Relaxed structures: Pnma TiB(101) on Fm-3m Li3Sb(111)

3 cells of TiB(101) on 4 of Li3Sb(111), with [10-1] along [11-2]; the film is strained by +5.0% and +0.9% in the plane and −0.9% along its normal. The learned potential PET-MAD placed the film on the substrate, for up to three pairs of terminations. DFT then relaxed up to 6 Å on each side of the interface, with the rest of the substrate held and the rest of the film rigid, and the same atoms of each slab alone.

The interface (48 B, 72 Li, 24 Sb and 48 Ti atoms), relaxed in r2SCAN+rVV10:
192
Lattice="-6.9215 -3.9962 0 4.6144 -7.9923 0 0 0 50.4" pbc="T T F"
Li 2.293 -4.01 7.109
Li -0.014 -0.013 7.109
Li -2.163 -6.582 7.533
Li -4.47 -2.586 7.533
Li 2.133 -6.767 7.641
Li -0.175 -2.771 7.641
Sb -2.381 -9.37 8.261
Sb -4.688 -5.374 8.261
Sb 0.051 -5.304 8.52
Sb -2.256 -1.308 8.52
Li -0.039 -8.023 9.145
Li -2.347 -4.027 9.145
Li -4.604 -7.988 9.547
Li -6.911 -3.992 9.547
Li 2.213 -6.719 10.348
Li -0.094 -2.723 10.348
Li -2.199 -6.615 10.399
Li -4.506 -2.619 10.399
Li -2.319 -9.338 11.209
Li -4.626 -5.342 11.209
Li 0.023 -5.318 11.309
Li -2.284 -1.322 11.309
Sb 0 -7.992 12.216
Sb -2.307 -3.996 12.216
Sb 2.307 -3.996 12.216
Sb 0 0 12.216
Li -2.307 -6.66 13.158
Li 2.307 -6.66 13.158
Li -4.614 -2.664 13.158
Li 0 -2.664 13.158
Li -2.307 -9.324 14.1
Li -4.614 -5.328 14.1
Li 0 -5.328 14.1
Li -2.307 -1.332 14.1
Li 0 -7.992 15.042
Li -2.307 -3.996 15.042
Li 2.307 -3.996 15.042
Li 0 0 15.042
Sb -2.307 -6.66 15.983
Sb 2.307 -6.66 15.983
Sb -4.614 -2.664 15.983
Sb 0 -2.664 15.983
Li -2.307 -9.324 16.925
Li -4.614 -5.328 16.925
Li 0 -5.328 16.925
Li -2.307 -1.332 16.925
Li 0 -7.992 17.867
Li -2.307 -3.996 17.867
Li 2.307 -3.996 17.867
Li 0 0 17.867
Li -2.307 -6.66 18.809
Li 2.307 -6.66 18.809
Li -4.614 -2.664 18.809
Li 0 -2.664 18.809
Sb -2.307 -9.324 19.751
Sb -4.614 -5.328 19.751
Sb 0 -5.328 19.751
Sb -2.307 -1.332 19.751
Li 0 -7.992 20.693
Li -2.307 -3.996 20.693
Li 2.307 -3.996 20.693
Li 0 0 20.693
Li -2.307 -6.66 21.635
Li 2.307 -6.66 21.635
Li -4.614 -2.664 21.635
Li 0 -2.664 21.635
Li -2.307 -9.324 22.577
Li -4.614 -5.328 22.577
Li 0 -5.328 22.577
Li -2.307 -1.332 22.577
Sb -0.024 -7.981 23.504
Sb -2.31 -4.022 23.504
Sb 2.296 -4.002 23.474
Sb -6.849 -3.954 23.571
Li 2.314 -6.764 24.409
Li -2.315 -6.664 24.422
Li -0.087 -2.605 24.409
Li 0.139 -10.575 24.573
Li 0.034 -5.306 25.1
Li -2.33 -9.368 25.284
Li -4.664 -5.324 25.285
Li -4.51 -7.93 26.233
Li 2.375 -9.282 26.304
Li -0.038 -8.027 26.385
Li -2.358 -4.007 26.385
Li -2.185 -11.916 26.587
Sb 2.298 -6.515 27.147
Sb 0.12 -2.74 27.147
Sb -2.252 -6.625 27.222
Sb 0.029 -10.637 27.573
Li -0.036 -5.346 27.625
Li -2.38 -9.06 28.114
Li -4.425 -5.518 28.114
Li 1.898 -9.556 29.222
Li 0.416 -7.038 29.23
Li -1.275 -4.107 29.23
Ti 1.789 -4.291 29.518
Ti 3.297 -7.019 29.675
Ti 0.181 -1.621 29.675
Ti -2.367 -6.691 30.338
Ti -0.823 -9.418 30.453
Ti -3.957 -3.99 30.452
B -3.18 -8.971 30.625
B -4.748 -6.254 30.625
B -1.712 -11.64 30.747
B -0.291 -5.492 30.796
B 1.252 -8.167 30.914
B -1.836 -2.818 30.914
B -0.253 -7.25 31.293
B -1.794 -4.58 31.293
B 1.292 -9.906 31.352
B -4.179 -7.737 31.521
B -2.665 -10.406 31.632
B -5.734 -5.091 31.632
Ti 3.376 -8.704 31.836
Ti 1.864 -6.003 31.768
Ti 0.344 -3.371 31.768
Ti -0.624 -11.012 32.714
Ti -2.165 -8.348 32.683
Ti -3.701 -5.687 32.683
Ti 0.749 -8.428 33.114
Ti -0.767 -5.767 33.075
Ti -2.313 -3.124 33.114
Ti 3.623 -6.778 34.007
Ti 2.085 -4.121 33.975
Ti 0.553 -1.46 34.007
B 2.78 -9.048 34.224
B 1.238 -6.383 34.22
B -0.297 -3.724 34.22
B -2.737 -6.903 34.45
B -1.201 -9.565 34.464
B -4.274 -4.243 34.464
B -1.16 -11.322 34.95
B -2.699 -8.658 34.95
B -4.237 -5.994 34.95
B 1.783 -7.848 35.17
B 0.245 -5.184 35.17
B -1.293 -2.52 35.17
Ti 0.933 -10.11 35.417
Ti -0.605 -7.446 35.417
Ti -2.143 -4.782 35.417
Ti 2.257 -5.804 36.304
Ti 0.719 -3.14 36.304
Ti -0.819 -0.476 36.304
Ti -1.714 -9.861 36.713
Ti -3.252 -7.197 36.713
Ti -4.79 -4.533 36.713
Ti 1.148 -8.217 37.601
Ti -0.39 -5.553 37.601
Ti -1.928 -2.889 37.601
B 0.303 -10.478 37.846
B -1.235 -7.814 37.846
B -2.773 -5.15 37.846
B 3.245 -7.005 38.067
B 1.707 -4.341 38.067
B 0.169 -1.677 38.067
B 3.286 -8.758 38.538
B 1.748 -6.093 38.538
B 0.21 -3.429 38.538
B -0.694 -9.278 38.788
B -2.232 -6.614 38.788
B -3.77 -3.95 38.788
Ti -1.55 -11.548 38.997
Ti -3.089 -8.884 38.997
Ti -4.627 -6.22 38.997
Ti 1.303 -9.901 39.919
Ti -0.235 -7.237 39.919
Ti -1.773 -4.573 39.919
Ti 2.69 -7.324 40.292
Ti 1.152 -4.66 40.292
Ti -0.386 -1.996 40.292
Ti -1.365 -9.662 41.225
Ti -2.903 -6.998 41.225
Ti -4.441 -4.334 41.225
B -2.214 -11.931 41.405
B -3.752 -9.267 41.405
B -5.29 -6.603 41.405
B 0.65 -8.501 41.872
B -0.888 -5.837 41.872
B -2.426 -3.173 41.872
B 0.736 -10.225 42.128
B -0.802 -7.561 42.128
B -2.34 -4.897 42.128
B 3.696 -6.742 42.349
B 2.158 -4.077 42.349
B 0.62 -1.413 42.349
Ti 2.879 -8.991 42.507
Ti 1.341 -6.327 42.507
Ti -0.197 -3.663 42.507
Ti -1.269 -11.384 43.374
Ti -2.807 -8.72 43.374
Ti -4.346 -6.056 43.374

The strained slab of Pnma TiB(101) alone (48 B and 48 Ti atoms), relaxed in r2SCAN+rVV10:
96
Lattice="-6.9215 -3.9962 0 4.6144 -7.9923 0 0 0 26.88" pbc="T T F"
Ti 3.349 -6.944 6.601
Ti 1.811 -4.28 6.601
Ti 0.273 -1.616 6.601
Ti -0.831 -9.357 7.418
Ti -2.369 -6.693 7.418
Ti -3.907 -4.029 7.418
B -1.615 -11.586 7.605
B -3.153 -8.922 7.605
B -4.691 -6.258 7.605
B 1.269 -8.145 7.841
B -0.27 -5.481 7.841
B -1.808 -2.817 7.841
B 1.349 -9.875 8.135
B -0.19 -7.211 8.135
B -1.728 -4.547 8.135
B -2.63 -10.396 8.547
B -4.168 -7.732 8.547
B -5.706 -5.068 8.547
Ti 3.425 -8.676 8.663
Ti 1.887 -6.012 8.663
Ti 0.349 -3.348 8.663
Ti -0.604 -11.002 9.641
Ti -2.142 -8.338 9.641
Ti -3.68 -5.674 9.641
Ti 0.762 -8.437 10.039
Ti -0.776 -5.773 10.04
Ti -2.314 -3.109 10.04
Ti 3.629 -6.783 10.935
Ti 2.091 -4.119 10.935
Ti 0.553 -1.454 10.935
B 2.781 -9.049 11.153
B 1.243 -6.385 11.153
B -0.295 -3.721 11.153
B -1.197 -9.567 11.406
B -2.735 -6.903 11.406
B -4.273 -4.239 11.406
B -1.157 -11.322 11.883
B -2.695 -8.658 11.883
B -4.233 -5.993 11.883
B 1.787 -7.847 12.103
B 0.249 -5.183 12.103
B -1.289 -2.519 12.103
Ti 0.937 -10.109 12.35
Ti -0.601 -7.445 12.35
Ti -2.139 -4.781 12.35
Ti 2.26 -5.803 13.237
Ti 0.722 -3.139 13.237
Ti -0.816 -0.475 13.237
Ti -1.711 -9.86 13.646
Ti -3.249 -7.196 13.646
Ti -4.787 -4.532 13.646
Ti 1.152 -8.216 14.534
Ti -0.386 -5.552 14.534
Ti -1.925 -2.888 14.534
B 0.307 -10.477 14.779
B -1.231 -7.813 14.779
B -2.769 -5.149 14.779
B 3.248 -7.004 15
B 1.71 -4.34 15
B 0.172 -1.676 15
B 1.752 -6.093 15.471
B 0.214 -3.429 15.471
B -1.325 -0.764 15.471
B -0.691 -9.277 15.721
B -2.229 -6.613 15.721
B -3.767 -3.949 15.721
Ti -1.547 -11.547 15.931
Ti -3.085 -8.883 15.931
Ti -4.623 -6.219 15.931
Ti 1.307 -9.9 16.852
Ti -0.231 -7.236 16.852
Ti -1.769 -4.572 16.852
Ti 2.694 -7.323 17.225
Ti 1.155 -4.659 17.225
Ti -0.383 -1.995 17.225
Ti -1.362 -9.661 18.158
Ti -2.9 -6.997 18.158
Ti -4.438 -4.333 18.158
B -2.211 -11.93 18.338
B -3.749 -9.266 18.338
B -5.287 -6.602 18.338
B 0.654 -8.5 18.805
B -0.884 -5.836 18.805
B -2.422 -3.172 18.805
B 0.74 -10.224 19.061
B -0.798 -7.56 19.061
B -2.337 -4.896 19.061
B 3.699 -6.741 19.282
B 2.161 -4.077 19.282
B 0.623 -1.413 19.282
Ti 2.883 -8.99 19.441
Ti 1.345 -6.326 19.441
Ti -0.194 -3.662 19.441
Ti -1.266 -11.383 20.307
Ti -2.804 -8.719 20.307
Ti -4.342 -6.055 20.307

The interface (48 B, 72 Li, 24 Sb and 48 Ti atoms), relaxed in r2SCAN+rVV10:
192
Lattice="-6.9215 -3.9962 0 4.6144 -7.9923 0 0 0 50.4" pbc="T T F"
Li 2.293 -4.01 7.211
Li -0.014 -0.013 7.211
Li -2.163 -6.582 7.636
Li -4.47 -2.586 7.636
Li 2.133 -6.767 7.744
Li -0.175 -2.771 7.744
Sb -2.381 -9.37 8.363
Sb -4.688 -5.374 8.363
Sb 0.051 -5.304 8.623
Sb -2.256 -1.308 8.623
Li -0.039 -8.023 9.247
Li -2.347 -4.027 9.247
Li -4.604 -7.988 9.649
Li -6.911 -3.992 9.649
Li 2.213 -6.719 10.45
Li -2.199 -6.615 10.502
Li -0.094 -2.723 10.45
Li -4.506 -2.619 10.502
Li -2.319 -9.338 11.312
Li -4.626 -5.342 11.312
Li 0.023 -5.318 11.411
Li -2.284 -1.322 11.411
Sb 0 -7.992 12.318
Sb -2.307 -3.996 12.318
Sb 2.307 -3.996 12.318
Sb 0 0 12.318
Li -2.307 -6.66 13.26
Li 2.307 -6.66 13.26
Li -4.614 -2.664 13.26
Li 0 -2.664 13.26
Li -2.307 -9.324 14.202
Li -4.614 -5.328 14.202
Li 0 -5.328 14.202
Li -2.307 -1.332 14.202
Li 0 -7.992 15.144
Li -2.307 -3.996 15.144
Li 2.307 -3.996 15.144
Li 0 0 15.144
Sb -2.307 -6.66 16.086
Sb 2.307 -6.66 16.086
Sb -4.614 -2.664 16.086
Sb 0 -2.664 16.086
Li -2.307 -9.324 17.028
Li -4.614 -5.328 17.028
Li 0 -5.328 17.028
Li -2.307 -1.332 17.028
Li 0 -7.992 17.97
Li -2.307 -3.996 17.97
Li 2.307 -3.996 17.97
Li 0 0 17.97
Li -2.307 -6.66 18.912
Li 2.307 -6.66 18.912
Li -4.614 -2.664 18.912
Li 0 -2.664 18.912
Sb -2.307 -9.324 19.853
Sb -4.614 -5.328 19.853
Sb 0 -5.328 19.853
Sb -2.307 -1.332 19.853
Li 0 -7.992 20.795
Li -2.307 -3.996 20.795
Li 2.307 -3.996 20.795
Li 0 0 20.795
Li -2.307 -6.66 21.737
Li 2.307 -6.66 21.737
Li -4.614 -2.664 21.737
Li 0 -2.664 21.737
Li -2.307 -9.324 22.679
Li -4.614 -5.328 22.679
Li 0 -5.328 22.679
Li -2.307 -1.332 22.679
Sb -0.005 -8.007 23.62
Sb -6.896 -3.984 23.609
Sb -2.32 -3.997 23.622
Sb 2.3 -4.004 23.676
Li -2.292 -6.658 24.552
Li 2.297 -6.7 24.565
Li -0.031 -2.661 24.57
Li -4.574 -2.643 24.658
Li -2.368 -9.336 25.235
Li -4.638 -5.376 25.234
Li -0.053 -5.371 25.399
Li -2.118 -1.231 25.72
Li 0.038 -8.094 26.421
Li -6.801 -3.936 26.425
Li -2.366 -3.924 26.424
Li -4.502 -7.934 26.629
Sb -2.082 -6.54 27.329
Sb 2.42 -6.802 27.385
Sb -0.06 -2.507 27.392
Sb -4.719 -2.735 27.68
Li -2.325 -9.184 27.88
Li -4.494 -5.431 27.88
Li 0.412 -5.101 28.044
Li -2.561 -1.49 28.718
Li 0 -7.282 29.049
Li -1.68 -4.374 29.051
Ti -0.165 -0.113 29.801
Ti 2.749 -5.521 29.914
Ti 1.224 -2.875 29.915
Ti -2.773 -6.945 30.199
Ti -1.167 -9.636 30.346
Ti -4.3 -4.21 30.346
Ti 0.161 -5.253 31.21
Ti 1.704 -7.926 31.254
Ti -1.383 -2.578 31.253
B -0.733 -7.567 31.382
B -2.291 -4.869 31.382
B -3.79 -2.205 31.467
B 3.782 -6.722 31.61
B 2.227 -4.06 31.622
B 0.699 -1.382 31.61
B 2.284 -5.81 32.136
B 0.74 -3.135 32.137
B -0.765 -0.459 32.086
B -1.724 -6.34 32.276
B -0.181 -8.999 32.357
B -3.254 -3.675 32.357
Ti -2.553 -8.597 32.563
Ti -4.093 -5.931 32.563
Ti -5.629 -3.267 32.586
Ti 0.321 -6.939 33.456
Ti -1.22 -4.27 33.455
Ti -2.744 -1.601 33.469
Ti 3.272 -7.01 33.878
Ti 1.739 -4.341 33.886
Ti 0.194 -1.68 33.878
Ti -2.332 -6.692 34.749
Ti -0.798 -9.35 34.767
Ti -3.866 -4.036 34.768
B -3.17 -8.954 35.001
B -4.709 -6.288 35.001
B -6.247 -3.625 35
B 1.31 -8.138 35.228
B -0.232 -5.479 35.221
B -1.764 -2.814 35.228
B -0.191 -7.232 35.722
B -1.729 -4.568 35.722
B -3.267 -1.904 35.722
B -2.63 -10.418 35.942
B -4.169 -7.754 35.942
B -5.707 -5.09 35.942
Ti 1.903 -6.019 36.189
Ti 0.365 -3.355 36.189
Ti -1.173 -0.691 36.189
Ti -2.157 -8.374 37.076
Ti -3.695 -5.709 37.076
Ti -5.233 -3.045 37.076
Ti 0.794 -8.435 37.485
Ti -0.744 -5.771 37.485
Ti -2.282 -3.107 37.485
Ti 3.656 -6.791 38.373
Ti 2.118 -4.127 38.373
Ti 0.58 -1.463 38.373
B 1.25 -6.399 38.633
B -0.288 -3.735 38.633
B -1.826 -1.071 38.633
B -1.149 -9.563 38.812
B -2.687 -6.899 38.812
B -4.225 -4.235 38.812
B -2.646 -8.652 39.298
B -4.184 -5.988 39.298
B -5.722 -3.324 39.298
B 1.795 -7.863 39.575
B 0.257 -5.199 39.575
B -1.282 -2.534 39.575
Ti -0.572 -7.453 39.826
Ti -2.11 -4.788 39.826
Ti -3.648 -2.124 39.826
Ti 2.28 -5.807 40.655
Ti 0.742 -3.143 40.655
Ti -0.796 -0.479 40.655
Ti -1.771 -9.921 41.002
Ti -3.309 -7.257 41.002
Ti -4.847 -4.593 41.002
Ti 1.139 -8.24 42.14
Ti -0.399 -5.576 42.14
Ti -1.937 -2.912 42.14
B -1.248 -7.842 42.314
B -2.786 -5.178 42.314
B -4.324 -2.514 42.314
B 3.165 -7.072 42.604
B 1.627 -4.408 42.604
B 0.088 -1.744 42.604
B 1.773 -6.099 42.797
B 0.235 -3.435 42.797
B -1.304 -0.771 42.797
B -0.865 -9.399 42.981
B -2.404 -6.735 42.981
B -3.942 -4.071 42.981
Ti -3.056 -8.887 43.271
Ti -4.594 -6.223 43.271
Ti -6.132 -3.558 43.271

The strained slab of Pnma TiB(101) alone (48 B and 48 Ti atoms), relaxed in r2SCAN+rVV10:
96
Lattice="-6.9215 -3.9962 0 4.6144 -7.9923 0 0 0 26.88" pbc="T T F"
Ti 2.881 -5.465 6.772
Ti 1.343 -2.801 6.772
Ti -0.195 -0.137 6.772
Ti -1.178 -9.585 7.178
Ti -2.716 -6.921 7.178
Ti -4.254 -4.257 7.178
Ti 1.698 -7.924 8.023
Ti 0.16 -5.26 8.023
Ti -1.378 -2.596 8.023
B -0.724 -7.547 8.282
B -2.262 -4.883 8.282
B -3.801 -2.219 8.282
B 3.785 -6.72 8.478
B 2.247 -4.055 8.478
B 0.709 -1.391 8.478
B 2.29 -5.806 8.966
B 0.752 -3.142 8.966
B -0.786 -0.478 8.966
B -0.166 -9.001 9.188
B -1.704 -6.337 9.188
B -3.242 -3.672 9.188
Ti -2.542 -8.597 9.428
Ti -4.08 -5.933 9.428
Ti -5.619 -3.268 9.428
Ti 0.338 -6.933 10.307
Ti -1.2 -4.269 10.307
Ti -2.738 -1.605 10.307
Ti 3.279 -7.011 10.734
Ti 1.741 -4.347 10.734
Ti 0.203 -1.683 10.734
Ti -0.78 -9.356 11.619
Ti -2.318 -6.692 11.619
Ti -3.856 -4.028 11.619
B -3.163 -8.956 11.857
B -4.701 -6.292 11.857
B -6.239 -3.628 11.857
B 1.32 -8.142 12.077
B -0.218 -5.478 12.077
B -1.757 -2.814 12.077
B -0.181 -7.233 12.575
B -1.719 -4.569 12.575
B -3.257 -1.905 12.575
B -2.62 -10.419 12.795
B -4.159 -7.755 12.795
B -5.697 -5.091 12.795
Ti 1.913 -6.021 13.042
Ti 0.375 -3.356 13.042
Ti -1.163 -0.692 13.042
Ti -2.147 -8.375 13.929
Ti -3.685 -5.711 13.929
Ti -5.223 -3.047 13.929
Ti 0.804 -8.436 14.338
Ti -0.735 -5.772 14.338
Ti -2.273 -3.108 14.338
Ti 3.666 -6.792 15.226
Ti 2.128 -4.128 15.226
Ti 0.59 -1.464 15.226
B 1.26 -6.401 15.486
B -0.278 -3.737 15.486
B -1.816 -1.073 15.486
B -1.139 -9.565 15.665
B -2.677 -6.901 15.665
B -4.215 -4.236 15.665
B -2.636 -8.653 16.151
B -4.174 -5.989 16.151
B -5.712 -3.325 16.151
B 1.804 -7.864 16.428
B 0.266 -5.2 16.428
B -1.272 -2.536 16.428
Ti -0.562 -7.454 16.679
Ti -2.1 -4.79 16.679
Ti -3.639 -2.126 16.679
Ti 2.29 -5.809 17.509
Ti 0.752 -3.144 17.509
Ti -0.786 -0.48 17.509
Ti -1.761 -9.922 17.855
Ti -3.299 -7.258 17.855
Ti -4.837 -4.594 17.855
Ti 1.149 -8.241 18.994
Ti -0.389 -5.577 18.994
Ti -1.927 -2.913 18.994
B -1.238 -7.843 19.167
B -2.776 -5.179 19.167
B -4.314 -2.515 19.167
B 3.175 -7.073 19.458
B 1.637 -4.409 19.458
B 0.098 -1.745 19.458
B 1.783 -6.1 19.65
B 0.245 -3.436 19.65
B -1.294 -0.772 19.65
B -0.856 -9.4 19.835
B -2.394 -6.736 19.835
B -3.932 -4.072 19.835
Ti -3.046 -8.888 20.124
Ti -4.584 -6.224 20.124
Ti -6.122 -3.56 20.124

The interface (48 B, 72 Li, 24 Sb and 48 Ti atoms), relaxed in r2SCAN+rVV10:
192
Lattice="-6.9215 -3.9962 0 4.6144 -7.9923 0 0 0 50.4" pbc="T T F"
Li 2.293 -4.01 7.046
Li -0.014 -0.013 7.046
Li -2.163 -6.582 7.471
Li -4.47 -2.586 7.471
Li 2.133 -6.767 7.579
Li -0.175 -2.771 7.579
Sb -2.381 -9.37 8.198
Sb -4.688 -5.374 8.198
Sb 0.051 -5.304 8.458
Sb -2.256 -1.308 8.458
Li -0.039 -8.023 9.083
Li -2.347 -4.027 9.083
Li -4.604 -7.988 9.484
Li -6.911 -3.992 9.484
Li 2.213 -6.719 10.286
Li -2.199 -6.615 10.337
Li -0.094 -2.723 10.286
Li -4.506 -2.619 10.337
Li -2.319 -9.338 11.147
Li -4.626 -5.342 11.147
Li 0.023 -5.318 11.246
Li -2.284 -1.322 11.246
Sb 0 -7.992 12.153
Sb -2.307 -3.996 12.153
Sb 2.307 -3.996 12.153
Sb 0 0 12.153
Li -2.307 -6.66 13.095
Li 2.307 -6.66 13.095
Li -4.614 -2.664 13.095
Li 0 -2.664 13.095
Li -2.307 -9.324 14.037
Li -4.614 -5.328 14.037
Li 0 -5.328 14.037
Li -2.307 -1.332 14.037
Li 0 -7.992 14.979
Li -2.307 -3.996 14.979
Li 2.307 -3.996 14.979
Li 0 0 14.979
Sb -2.307 -6.66 15.921
Sb 2.307 -6.66 15.921
Sb -4.614 -2.664 15.921
Sb 0 -2.664 15.921
Li -2.307 -9.324 16.863
Li -4.614 -5.328 16.863
Li 0 -5.328 16.863
Li -2.307 -1.332 16.863
Li 0 -7.992 17.805
Li -2.307 -3.996 17.805
Li 2.307 -3.996 17.805
Li 0 0 17.805
Li -2.307 -6.66 18.747
Li 2.307 -6.66 18.747
Li -4.614 -2.664 18.747
Li 0 -2.664 18.747
Sb -2.307 -9.324 19.689
Sb -4.614 -5.328 19.689
Sb 0 -5.328 19.689
Sb -2.307 -1.332 19.689
Li 0 -7.992 20.631
Li -2.307 -3.996 20.631
Li 2.307 -3.996 20.631
Li 0 0 20.631
Li -2.307 -6.66 21.572
Li 2.307 -6.66 21.572
Li -4.614 -2.664 21.572
Li 0 -2.664 21.572
Li -2.307 -9.324 22.514
Li -4.614 -5.328 22.514
Li 0 -5.328 22.514
Li -2.307 -1.332 22.514
Sb 0.024 -8 23.406
Sb -2.303 -3.973 23.408
Sb 2.29 -4.005 23.415
Sb -0.053 -0.032 23.593
Li -2.302 -6.663 24.232
Li -0.048 -10.682 24.296
Li 2.271 -6.61 24.433
Li 0.025 -2.722 24.435
Li -2.48 -1.431 25.074
Li -4.553 -5.235 25.441
Li -2.203 -9.333 25.464
Li -0.077 -5.375 25.692
Li -0.014 -7.992 26.222
Li -2.312 -4.011 26.225
Li 2.307 -3.996 26.237
Li -6.878 -3.98 26.767
Sb -2.377 -6.704 26.866
Sb -4.525 -2.615 27.022
Sb 2.107 -6.495 27.414
Sb 0.043 -2.93 27.421
Li -2.202 -1.273 27.83
Li -2.619 -8.879 28.509
Li -4.385 -5.817 28.506
Li -0.959 -5.879 28.832
Li 0.233 -8.663 28.958
Li -2.772 -3.456 28.959
Ti 2.951 -7.215 29.95
Ti 1.418 -4.509 29.87
Ti -0.16 -1.827 29.951
B 2.204 -9.383 30.22
B 0.552 -6.796 30.424
B -0.997 -4.114 30.424
B -1.914 -9.98 30.504
B -3.496 -7.346 30.488
B -4.987 -4.659 30.504
B -1.824 -11.708 30.757
B -3.388 -9.059 30.785
B -4.926 -6.395 30.785
B 1.123 -8.271 31.04
B -0.46 -5.592 31.009
B -1.988 -2.882 31.04
Ti 0.238 -10.518 31.204
Ti -1.337 -7.866 31.216
Ti -2.868 -5.215 31.216
Ti 3.156 -8.832 32.24
Ti 1.685 -6.136 32.212
Ti 0.142 -3.463 32.212
Ti -2.418 -10.284 32.646
Ti -5.502 -4.944 32.646
Ti -3.964 -7.616 32.657
Ti 0.449 -8.631 33.449
Ti -1.097 -5.961 33.438
Ti -2.636 -3.287 33.449
B -1.914 -8.209 33.694
B -3.452 -5.545 33.694
B -4.995 -2.884 33.697
B 2.538 -7.413 33.968
B 0.998 -4.75 33.952
B -0.539 -2.084 33.968
B 1.035 -6.502 34.436
B -0.501 -3.841 34.436
B 2.571 -9.17 34.451
B -1.371 -9.672 34.659
B -2.902 -7.005 34.661
B -4.447 -4.345 34.659
Ti -2.228 -11.939 34.904
Ti -3.766 -9.274 34.904
Ti -5.304 -6.61 34.904
Ti -0.905 -7.633 35.791
Ti -2.443 -4.969 35.791
Ti -3.981 -2.304 35.791
Ti 2.046 -7.694 36.2
Ti 0.508 -5.03 36.2
Ti -1.03 -2.366 36.2
Ti -2.013 -10.046 37.088
Ti -3.552 -7.382 37.088
Ti -5.09 -4.718 37.088
B 2.525 -5.647 37.333
B 0.987 -2.983 37.333
B -0.551 -0.319 37.333
B 0.083 -8.834 37.554
B -1.455 -6.17 37.554
B -2.993 -3.506 37.554
B -1.415 -7.921 38.054
B -2.953 -5.257 38.054
B -4.491 -2.593 38.054
B 3.066 -7.111 38.265
B 1.528 -4.447 38.265
B -0.01 -1.782 38.265
Ti 0.678 -6.713 38.496
Ti -0.86 -4.048 38.496
Ti -2.398 -1.384 38.496
Ti -3.382 -9.056 39.391
Ti -4.92 -6.392 39.391
Ti -6.458 -3.728 39.391
Ti -0.446 -9.137 39.819
Ti -1.984 -6.473 39.819
Ti -3.522 -3.809 39.819
Ti 2.433 -7.473 40.684
Ti 0.895 -4.809 40.684
Ti -0.643 -2.145 40.684
B 1.592 -9.736 40.924
B 0.054 -7.072 40.924
B -1.485 -4.408 40.924
B -2.386 -10.257 41.154
B -3.924 -7.592 41.154
B -5.462 -4.928 41.154
B 4.562 -8.021 41.655
B 3.024 -5.357 41.655
B 1.486 -2.692 41.655
B 0.606 -8.529 41.845
B -0.932 -5.865 41.845
B -2.47 -3.2 41.845
Ti -1.789 -8.138 42.087
Ti -3.328 -5.474 42.087
Ti -4.866 -2.81 42.087
Ti 1.111 -6.463 42.919
Ti -0.428 -3.799 42.919
Ti -1.966 -1.135 42.919
Ti -2.985 -10.599 43.372
Ti -4.523 -7.934 43.372
Ti -6.061 -5.27 43.372

The strained slab of Pnma TiB(101) alone (48 B and 48 Ti atoms), relaxed in r2SCAN+rVV10:
96
Lattice="-6.9215 -3.9962 0 4.6144 -7.9923 0 0 0 26.88" pbc="T T F"
Ti 2.886 -7.213 6.733
Ti 1.348 -4.549 6.733
Ti -0.19 -1.885 6.733
B 0.679 -6.712 7.033
B -0.859 -4.048 7.033
B -2.397 -1.383 7.033
B -1.954 -10.008 7.247
B -3.492 -7.344 7.247
B -5.03 -4.68 7.247
B -3.353 -9.04 7.486
B -4.892 -6.376 7.486
B -6.43 -3.712 7.487
B 1.1 -8.245 7.709
B -0.438 -5.581 7.709
B -1.976 -2.917 7.709
Ti -1.292 -7.85 7.882
Ti -2.83 -5.186 7.882
Ti -4.368 -2.522 7.882
Ti 1.602 -6.178 9
Ti 0.064 -3.514 9
Ti -1.474 -0.85 9
Ti -2.456 -10.298 9.381
Ti -3.994 -7.634 9.381
Ti -5.532 -4.97 9.381
Ti 0.401 -8.649 10.185
Ti -1.137 -5.985 10.185
Ti -2.675 -3.321 10.185
B -1.956 -8.235 10.444
B -3.494 -5.571 10.444
B -5.032 -2.906 10.444
B 2.493 -7.439 10.732
B 0.955 -4.775 10.732
B -0.583 -2.111 10.732
B 2.532 -9.193 11.211
B 0.994 -6.529 11.211
B -0.544 -3.865 11.211
B -1.408 -9.695 11.399
B -2.946 -7.031 11.399
B -4.484 -4.367 11.399
Ti -2.27 -11.964 11.654
Ti -3.808 -9.3 11.654
Ti -5.346 -6.636 11.654
Ti -0.947 -7.658 12.541
Ti -2.485 -4.994 12.541
Ti -4.023 -2.33 12.541
Ti 2.004 -7.719 12.95
Ti 0.466 -5.055 12.95
Ti -1.072 -2.391 12.95
Ti -2.055 -10.071 13.838
Ti -3.594 -7.407 13.838
Ti -5.132 -4.743 13.838
B 2.483 -5.672 14.083
B 0.945 -3.008 14.083
B -0.593 -0.344 14.083
B 0.041 -8.859 14.305
B -1.497 -6.195 14.305
B -3.035 -3.531 14.305
B -1.457 -7.946 14.804
B -2.995 -5.282 14.804
B -4.533 -2.618 14.804
B 3.025 -7.136 15.015
B 1.486 -4.472 15.015
B -0.052 -1.808 15.015
Ti 0.636 -6.738 15.246
Ti -0.902 -4.074 15.246
Ti -2.44 -1.409 15.246
Ti -3.424 -9.082 16.141
Ti -4.962 -6.417 16.141
Ti -6.5 -3.753 16.141
Ti -0.488 -9.163 16.569
Ti -2.026 -6.498 16.569
Ti -3.564 -3.834 16.569
Ti 2.391 -7.498 17.434
Ti 0.853 -4.834 17.434
Ti -0.685 -2.17 17.434
B 0.012 -7.097 17.674
B -1.527 -4.433 17.674
B -3.065 -1.769 17.674
B -2.428 -10.282 17.904
B -3.966 -7.617 17.904
B -5.504 -4.953 17.904
B 2.982 -5.382 18.405
B 1.444 -2.718 18.405
B -0.094 -0.053 18.405
B 0.564 -8.554 18.595
B -0.974 -5.89 18.595
B -2.512 -3.226 18.595
Ti -1.831 -8.163 18.837
Ti -3.37 -5.499 18.837
Ti -4.908 -2.835 18.837
Ti 1.069 -6.488 19.669
Ti -0.47 -3.824 19.669
Ti -2.008 -1.16 19.669
Ti -3.027 -10.624 20.122
Ti -4.565 -7.96 20.122
Ti -6.103 -5.295 20.122
